Relaxed surfaces of CsHgF4 (C2/c)

Miller indices refer to the conventional cell with roughly a = 13.7 Å, b = 5.7 Å, c = 6.8 Å, beta = 107.0°. A slab's termination, or an adsorbate's site, needn't be the most stable one. Unless it was free, the lattice is the bulk crystal's, which may come from another functional.

A (111) slab (4 Cs, 16 F and 4 Hg atoms, net moment 4 μB), relaxed in r2SCAN with the first 8 atoms held:
24
Lattice="7.2964 0 0 -0.296 8.6604 0 0 0 23.1149" pbc="T T F"
F 0.285 8.491 10.268
F 6.158 2.019 10.407
F 0.059 4.778 10.933
F 4.34 4.53 11.157
F 5.138 7.788 11.958
F 2.122 7.54 12.182
F 3.616 1.638 12.708
F 1.896 3.827 12.847
F 0.03 4.181 8.287
F 4.208 4.061 8.436
F 5.461 6.811 9.042
F 3.979 0.362 9.192
Cs 2.266 6.378 9.443
Hg 5.806 4.402 9.653
Hg 5.906 0.065 9.773
Cs 2.107 2.49 9.88
Cs 0.37 1.168 13.235
Hg 3.867 3.593 13.342
Hg 3.672 7.916 13.462
Cs -0.085 5.94 13.672
F 5.795 3.296 13.923
F 4.017 5.507 14.073
F 5.27 8.257 14.679
F 2.151 8.137 14.828

A (111) slab (4 Cs, 16 F and 4 Hg atoms, net moment 4 μB), relaxed in r2SCAN with the first 12 atoms held:
24
Lattice="7.2964 0 0 -0.296 8.6604 0 0 0 23.1149" pbc="T T F"
F 0.03 4.181 7.037
F 4.208 4.061 7.186
F 5.461 6.811 7.792
F 3.979 0.362 7.942
Cs 2.266 6.378 8.193
Hg 5.806 4.402 8.403
Hg 5.906 0.065 8.523
Cs 2.107 2.49 8.63
F 0.285 8.491 9.018
F 6.158 2.019 9.157
F 0.059 4.778 9.683
F 4.34 4.53 9.907
F 5.226 7.751 10.763
F 2.197 7.469 10.898
F 3.668 1.619 11.42
F 1.927 3.745 11.771
Cs 0.412 1.112 11.986
Hg 3.93 3.553 12.108
Hg 3.715 7.875 12.212
Cs -0.029 5.909 12.446
F 5.882 3.27 12.593
F 4.095 5.463 12.849
F 2.171 8.087 13.549
F 5.277 8.254 13.464

A (111) slab with CO added as an adsorbate (1 C, 4 Cs, 16 F, 4 Hg and 1 O atoms, net moment 4 μB), relaxed in r2SCAN with the first 12 atoms held:
26
Lattice="7.2964 0 0 -0.296 8.6604 0 0 0 23.1149" pbc="T T F"
F 0.03 4.181 7.037
F 4.208 4.061 7.186
F 5.461 6.811 7.792
F 3.979 0.362 7.942
Cs 2.266 6.378 8.193
Hg 5.806 4.402 8.403
Hg 5.906 0.065 8.523
Cs 2.107 2.49 8.63
F 0.285 8.491 9.018
F 6.158 2.019 9.157
F 0.059 4.778 9.683
F 4.34 4.53 9.907
F 5.223 7.743 10.766
F 2.195 7.459 10.913
F 3.666 1.605 11.407
F 1.924 3.726 11.745
Cs 0.412 1.095 11.974
Hg 3.923 3.536 12.104
Hg 3.718 7.868 12.221
Cs -0.033 5.877 12.457
F 5.87 3.243 12.601
F 4.081 5.444 12.85
F 5.282 8.248 13.474
F 2.181 8.099 13.566
C 0.052 7.699 15.557
O 0.37 0.079 15.986

A (111) slab (6 Cs, 24 F and 6 Hg atoms, net moment 6 μB), relaxed in r2SCAN+rVV10:
36
Lattice="7.204 0 0 -0.2595 8.5539 0 0 0 26.7975" pbc="T T F"
F 0.077 3.961 8.332
F 4.199 3.835 8.468
F 5.435 6.606 9.002
F 3.897 0.209 9.333
Cs 2.26 6.139 9.301
Hg 5.774 4.228 9.701
Hg 5.591 8.495 9.793
Cs 2.122 2.368 9.98
F 0.388 8.293 10.109
F 6.1 1.858 10.524
F 0.136 4.647 10.953
F 4.304 4.42 11.174
F 5.306 7.441 11.996
F 2.276 7.186 12.076
F 3.715 1.381 12.598
F 1.948 3.521 12.873
Cs 0.478 0.936 13.176
Hg 3.9 3.298 13.399
Hg 3.77 7.575 13.399
Cs 0.118 5.66 13.621
F 5.852 3.075 13.925
F 4.085 5.215 14.199
F 5.265 7.964 14.722
F 2.234 7.709 14.801
F 3.497 2.176 15.624
F 0.46 1.949 15.845
F 1.7 4.739 16.273
F -0.051 6.857 16.689
Cs 5.678 4.228 16.818
Hg 1.95 6.655 17.004
Hg 2.026 2.368 17.097
Cs 5.54 0.457 17.497
F 3.903 6.388 17.464
F 2.106 8.544 17.795
F 3.601 2.761 18.329
F 0.519 2.635 18.466

A (11-3) slab (12 Cs, 48 F and 12 Hg atoms, net moment 12 μB), relaxed in r2SCAN+rVV10 with the first 30 atoms held:
72
Lattice="7.204 0 0 0.7256 15.695 0 0 0 29.6458" pbc="T T F"
F 1.09 12.348 12.101
F 0.506 5.492 12.208
F 0.815 9.204 12.245
F 5.587 7.328 13.346
F 5.895 11.04 13.383
F 5.311 4.183 13.49
F 2.297 4.018 13.746
Cs 6.08 14.206 13.683
Hg 3.862 2.72 13.809
Hg 0.622 10.568 13.809
F 5.426 1.423 13.872
Cs 2.369 6.93 13.935
F 2.412 1.257 14.129
F 2.553 10.096 14.236
F 2.862 13.808 14.272
F 7.634 11.931 15.373
F 0.738 15.644 15.41
F 7.358 8.787 15.517
Cs 0.197 3.115 15.711
Hg 5.909 7.324 15.837
F 4.345 8.622 15.774
Hg 2.67 15.172 15.837
F 7.473 6.027 15.9
Cs 4.416 11.534 15.962
F 4.459 5.861 16.156
F 4.184 2.717 16.3
F 4.601 14.699 16.263
F 1.752 0.84 17.401
F 2.06 4.553 17.438
F 2.201 13.391 17.545
F 4.386 15.544 8.537
F 1.823 2.122 9.257
F 1.714 10.999 9.538
Cs 1.902 5.198 9.628
F 2.024 8.117 9.67
F 6.072 10.688 9.737
Cs 6.32 13.57 9.742
Hg 0.46 9.415 9.816
Hg 3.613 1.377 9.879
F 6.392 7.814 10.113
F 6.01 4.639 10.231
F 5.492 0.827 10.426
F 3.5 2.875 11.304
F 3.827 6.44 11.351
Cs 4.012 9.57 11.48
F 3.943 15.277 11.563
F 0.994 15.068 11.689
Hg 5.774 5.978 11.773
F 4.152 12.536 11.756
Hg 2.555 13.781 11.846
Cs 0.286 2.353 11.881
Cs 2.28 7.692 17.765
Hg 0.737 11.958 17.8
Hg 3.996 4.067 17.873
F 6.344 13.204 17.89
F 2.298 10.671 17.956
F 6.553 10.463 18.083
Cs 5.758 0.475 18.166
F 5.943 3.605 18.295
F 6.271 7.169 18.342
F 4.278 9.217 19.22
F 3.76 5.406 19.415
F 3.379 2.23 19.532
Hg 2.106 0.63 19.83
Hg 6.157 8.667 19.766
Cs 4.176 12.169 19.904
F 4.424 15.051 19.909
F 0.542 1.927 19.976
Cs 0.665 4.847 20.018
F 1.578 14.741 20.108
F 0.743 7.923 20.389
F 6.11 10.196 21.108

A (11-1) slab (6 Cs, 24 F and 6 Hg atoms, net moment 6 μB), relaxed in r2SCAN+rVV10:
36
Lattice="7.204 0 0 -3.369 7.6504 0 0 0 29.3745" pbc="T T F"
Cs 3.603 6.36 8.626
F 0.599 6.166 8.665
F -0.124 1.392 9.907
F 4.203 1.331 10.037
F -1.604 7.191 10.408
Hg 5.658 2.707 10.511
Hg 0.319 6.574 10.659
F 4.226 4.121 10.824
F -0.124 4.122 10.96
F 2.214 5.949 11.026
Cs 2.043 2.314 12.131
F 5.929 1.508 12.635
F 0.032 7.044 12.661
Cs 4.228 6.418 12.956
F 2.057 4.589 13.953
F -0.96 4.252 14.152
F 3.819 2.369 14.605
Hg 5.779 1.834 14.687
Hg 0.493 5.659 14.687
F 0.535 1.298 14.77
F 1.945 7.065 15.222
F -1.072 6.729 15.421
Cs 3.961 4.9 16.418
F 5.629 2.159 16.74
F 0.953 4.273 16.713
Cs 2.311 1.353 17.243
F -1.229 5.368 18.348
F 1.109 7.195 18.415
F 3.963 7.197 18.551
Hg 0.666 4.744 18.715
Hg 5.901 0.96 18.864
F 2.589 4.127 18.967
F 0.151 2.336 19.337
F 4.479 2.275 19.468
Cs 4.586 4.957 20.748
F 0.386 5.152 20.71

A (111) slab (10 Cs, 40 F and 10 Hg atoms, net moment 10 μB), relaxed in r2SCAN+rVV10 with the first 22 atoms held:
60
Lattice="7.204 0 0 -0.2595 8.5539 0 0 0 34.2377" pbc="T T F"
Cs 0.106 5.647 13.63
F 5.831 3.044 13.982
F 4.092 5.215 14.194
F 5.334 7.928 14.649
F 2.321 7.737 14.887
F 3.432 2.245 15.63
F 0.418 2.054 15.869
F 1.66 4.768 16.323
F -0.078 6.938 16.536
Cs 5.647 4.336 16.888
Hg 1.983 2.407 17.119
Hg 1.853 6.684 17.119
Cs 5.522 0.479 17.35
F 3.784 6.43 17.702
F 2.305 0.047 17.914
F 3.547 2.76 18.369
F 0.533 2.57 18.608
F 1.385 5.631 19.35
F 5.575 5.441 19.589
F 6.817 8.154 20.044
F 5.338 1.771 20.256
Cs 3.599 7.722 20.608
F 0.096 3.97 8.326
F 4.214 3.848 8.46
F 5.465 6.605 8.994
F 3.924 0.214 9.304
Cs 2.288 6.143 9.343
Hg 5.791 4.228 9.693
Hg 5.614 8.496 9.78
Cs 2.138 2.361 9.959
F 0.406 8.293 10.126
F 6.118 1.857 10.518
F 0.147 4.636 10.953
F 4.318 4.399 11.171
F 5.255 7.412 11.949
F 2.223 7.204 12.13
F 3.713 1.376 12.614
F 1.961 3.536 12.838
Cs 0.507 0.942 13.189
Hg 3.904 3.301 13.393
Hg 3.769 7.567 13.401
Hg 0.061 1.514 20.845
Hg -0.064 5.801 20.837
Cs 3.459 3.873 21.049
F 2.004 1.279 21.399
F 0.252 3.439 21.623
F 1.483 6.165 22.108
F 5.655 5.957 22.289
F 6.851 0.416 23.066
F 3.818 0.179 23.284
F 5.051 2.958 23.72
F 3.3 5.076 24.111
Cs 1.827 2.454 24.279
Hg 5.379 0.587 24.545
Hg 5.295 4.873 24.457
F 0.041 4.601 24.934
Cs 1.417 7.226 24.894
F 5.444 6.764 25.244
F 6.955 0.967 25.777
F 3.869 0.845 25.912

A (11-3) slab (12 Cs, 48 F and 12 Hg atoms, net moment 12 μB), relaxed in r2SCAN+rVV10 with the first 30 atoms held:
72
Lattice="7.2042 0 0 0.7185 15.6597 0 0 0 29.6207" pbc="T T F"
F 1.063 12.328 12.093
F 0.49 5.503 12.193
F 0.789 9.191 12.237
F 5.56 7.324 13.337
F 5.86 11.012 13.381
F 5.286 4.187 13.481
Cs 6.046 14.181 13.671
F 5.397 1.426 13.845
Hg 3.835 2.725 13.799
F 2.272 4.025 13.753
Hg 0.592 10.555 13.799
Cs 2.342 6.93 13.926
F 2.384 1.264 14.117
F 2.529 10.099 14.216
F 2.828 13.787 14.26
F 7.599 11.92 15.361
F 7.898 15.608 15.405
F 7.325 8.783 15.504
Cs 0.163 3.117 15.695
Hg 5.874 7.322 15.822
F 4.311 8.621 15.776
Hg 2.631 15.152 15.822
F 7.436 6.022 15.868
Cs 4.381 11.526 15.949
F 4.423 5.861 16.14
F 4.567 14.695 16.239
F 4.149 2.723 16.283
F 1.715 0.857 17.384
F 2.015 4.544 17.428
F 2.159 13.379 17.527
F 4.37 15.543 8.51
F 1.803 2.142 9.237
F 1.679 11.01 9.526
Cs 1.873 5.212 9.607
F 2.003 8.128 9.648
F 6.041 10.685 9.732
Cs 6.293 13.565 9.722
Hg 0.435 9.419 9.806
Hg 3.593 1.402 9.863
F 6.373 7.812 10.1
F 5.992 4.641 10.218
F 5.47 0.852 10.414
F 3.467 2.891 11.294
F 3.805 6.434 11.34
Cs 3.984 9.562 11.469
F 3.907 15.262 11.54
F 4.126 12.523 11.739
F 0.961 15.046 11.678
Hg 5.753 5.978 11.762
Hg 2.525 13.763 11.832
Cs 0.27 2.364 11.868
Cs 2.234 7.683 17.752
Hg 0.698 11.944 17.789
Hg 3.955 4.069 17.859
F 2.262 10.661 17.943
F 6.301 13.184 17.882
F 6.519 10.445 18.081
Cs 5.724 0.485 18.151
F 5.904 3.613 18.28
F 6.241 7.156 18.326
F 4.238 9.195 19.207
F 3.717 5.407 19.402
F 3.335 2.235 19.521
Hg 2.07 0.628 19.815
Hg 6.115 8.645 19.758
Cs 4.134 12.141 19.898
F 4.386 15.021 19.889
F 0.501 1.919 19.973
Cs 0.631 4.835 20.014
F 1.543 14.697 20.095
F 0.702 7.905 20.384
F 6.057 10.164 21.111

A (11-1) slab (6 Cs, 24 F and 6 Hg atoms, net moment 6 μB), relaxed in r2SCAN+rVV10:
36
Lattice="7.2042 0 0 -3.3592 7.6288 0 0 0 29.3627" pbc="T T F"
Cs 3.588 6.329 8.613
F 0.584 6.13 8.655
F -0.142 1.375 9.901
F 4.185 1.32 10.016
F -1.618 7.16 10.394
Hg 5.641 2.691 10.5
Hg 0.305 6.546 10.648
F 4.21 4.106 10.811
F -0.14 4.101 10.96
F 2.201 5.924 11.016
Cs 2.032 2.304 12.124
F 5.895 1.499 12.628
F 0.017 7.023 12.649
Cs 4.212 6.398 12.946
F 2.039 4.574 13.949
F -0.98 4.244 14.144
F 3.796 2.363 14.606
Hg 5.757 1.832 14.681
Hg 0.476 5.646 14.681
F 0.515 1.3 14.757
F 1.931 7.048 15.219
F -1.088 6.718 15.414
Cs 3.943 4.894 16.417
F 5.62 2.164 16.734
F 0.934 4.269 16.714
Cs 2.278 1.359 17.239
F -1.25 5.368 18.346
F 1.091 7.192 18.403
F 3.945 7.187 18.552
Hg 0.646 4.747 18.715
Hg 5.874 0.973 18.863
F 2.569 4.133 18.969
F 0.126 2.344 19.347
F 4.452 2.289 19.462
F 0.367 5.162 20.708
Cs 4.568 4.963 20.75
